Relaxed surfaces of MgSnGa2As4 (I-42m)

Miller indices refer to the conventional cell with roughly a = 5.8 Å, c = 11.7 Å. A slab's termination, or an adsorbate's site, needn't be the most stable one. Unless it was free, the lattice is the bulk crystal's, which may come from another functional.

A (110) slab (12 As, 6 Ga, 3 Mg and 3 Sn atoms), relaxed in r2SCAN+rVV10 with the first 8 atoms held:
24
Lattice="7.1665 0 0 -2.4413 6.7378 0 0 0 24.6309" pbc="T T F"
Sn 0 0 11.275
As -0.086 2.602 11.275
Mg 2.363 3.369 11.275
As 2.249 5.932 11.275
Ga 3.583 0 13.332
As 3.644 2.471 13.308
Ga -1.221 3.369 13.332
As -1.16 5.84 13.356
As -0.277 2.714 6.976
As 2.079 6.074 6.976
Mg 6.876 0.203 7.507
Sn 2.018 3.611 7.562
As 3.663 2.457 9.176
Ga -1.179 3.355 9.176
As -1.152 5.834 9.187
Ga 1.169 6.704 9.176
As -0.096 2.483 15.344
As 2.357 5.982 15.344
Sn 2.358 3.372 15.42
Mg -2.31 6.646 15.59
Ga 3.23 0.142 16.966
Ga 5.692 3.653 16.966
As 3.545 2.539 17.618
As -1.204 5.87 17.855

A (102) slab (20 As, 10 Ga, 5 Mg and 5 Sn atoms), relaxed in r2SCAN+rVV10:
40
Lattice="5.8192 0 0 0 16.5275 0 0 0 22.7451" pbc="T T F"
As 4.513 2.027 6.884
As 4.357 10.23 6.959
As 4.119 14.688 7.019
As 4.223 6.284 7.168
Mg 5.48 12.537 7.457
Ga 5.516 16.486 7.728
Sn 5.575 4.156 7.755
Ga 5.521 8.28 7.759
Mg 3.087 2.096 9.139
Sn 3.021 10.415 9.18
As 1.533 12.558 9.236
Ga 3.093 14.489 9.227
As 1.615 16.497 9.231
As 1.573 8.229 9.278
Ga 3.002 6.226 9.355
As 1.613 4.208 9.518
Ga 0.091 12.492 11.245
As 4.416 14.458 11.343
Sn 0.121 0.068 11.373
As 4.416 2.207 11.402
As 4.456 6.19 11.358
Mg 0.078 8.332 11.373
As 4.456 10.474 11.387
Ga 0.091 4.172 11.5
As 1.613 12.457 13.227
Ga 3.002 10.438 13.39
As 1.615 0.167 13.514
Ga 3.093 2.175 13.518
As 1.533 4.106 13.509
As 1.573 8.435 13.467
Sn 3.021 6.249 13.565
Mg 3.087 14.568 13.607
Ga 5.516 0.179 15.017
Ga 5.521 8.384 14.986
Sn 5.575 12.508 14.99
Mg 5.48 4.127 15.288
As 4.223 10.38 15.578
As 4.119 1.976 15.726
As 4.357 6.434 15.786
As 4.513 14.637 15.861

A (103) slab (32 As, 16 Ga, 8 Mg and 8 Sn atoms), relaxed in r2SCAN+rVV10:
64
Lattice="5.8192 0 0 0 21.035 0 0 0 27.3055" pbc="T T F"
As 4.164 5.408 7.382
Sn 5.002 2.962 7.804
As 4.183 9.306 8.073
As 2.212 15.146 8.082
As 1.617 19.49 8.071
Ga 5.396 7.23 8.433
Ga 2.843 17.457 8.649
Mg 2.917 0.64 8.714
Mg 5.281 11.444 8.994
As 1.475 2.858 9.08
As 4.062 13.813 9.24
Ga 2.836 4.909 9.421
Ga 0.249 15.273 9.751
As 1.43 6.88 9.944
As 4.755 17.332 10.091
Sn 2.845 9.069 10.293
Sn 0.301 19.518 10.335
As 4.478 0.489 10.781
As 1.362 11.194 10.818
Ga 0.086 2.471 11.125
As 4.402 4.479 11.339
Ga 2.943 13.089 11.333
As 1.523 14.998 11.813
Mg 5.737 6.583 12.018
Mg 3.113 17.024 12.096
As 4.286 8.671 12.472
As 1.657 19.109 12.535
Ga 3.093 0.046 12.808
Ga 5.818 10.582 12.829
As 1.548 2.002 13.048
As 4.363 12.527 13.257
Sn 2.921 4.165 13.447
Sn 0.011 14.616 13.858
As 1.454 6.254 14.048
As 4.458 16.779 14.258
Ga 2.908 8.2 14.477
Ga 0.183 18.735 14.497
As 1.377 10.111 14.833
As 4.567 20.707 14.77
Mg 0.203 1.757 15.21
Mg 2.827 12.199 15.287
As 4.433 3.783 15.492
Ga 0.033 5.692 15.972
As 1.493 14.303 15.967
Ga 2.996 16.31 16.181
As 4.271 7.587 16.487
As 1.568 18.292 16.524
Sn 5.754 9.712 17.013
Sn 3.211 20.298 16.97
As 1.845 1.45 17.215
As 4.339 11.902 17.361
Ga 3.159 3.508 17.555
Ga 5.745 13.872 17.884
As 1.153 4.968 18.066
As 4.385 15.923 18.225
Mg 2.371 7.337 18.312
Mg 0.007 18.142 18.592
Ga 5.752 1.325 18.656
Ga 2.486 11.551 18.872
As 5.122 3.635 19.223
As 1.273 9.475 19.233
As 4.527 20.326 19.235
Sn 2.093 15.819 19.501
As 1.255 13.373 19.924

A (001) slab (12 As, 6 Ga, 3 Mg and 3 Sn atoms), relaxed in r2SCAN+rVV10:
24
Lattice="5.8192 0 0 0 5.8192 0 0 0 31.9224" pbc="T T F"
As 4.155 1.348 8.407
Ga 0 2.91 8.371
As 1.664 4.471 8.407
Mg 0 0 9.981
Sn 2.91 2.91 10.151
As 1.408 1.407 11.658
As 4.412 4.412 11.658
Ga 2.91 0 13.029
Ga 0 2.91 13.028
As 4.344 1.476 14.398
As 1.475 4.343 14.398
Sn 0 0 15.961
Mg 2.91 2.91 15.961
As 1.475 1.476 17.524
As 4.344 4.343 17.524
Ga 2.91 0 18.893
Ga 0 2.91 18.894
As 4.412 1.407 20.264
As 1.408 4.412 20.264
Sn 2.91 2.91 21.771
Mg 0 0 21.941
As 1.664 1.348 23.515
As 4.155 4.471 23.515
Ga 0 2.91 23.551
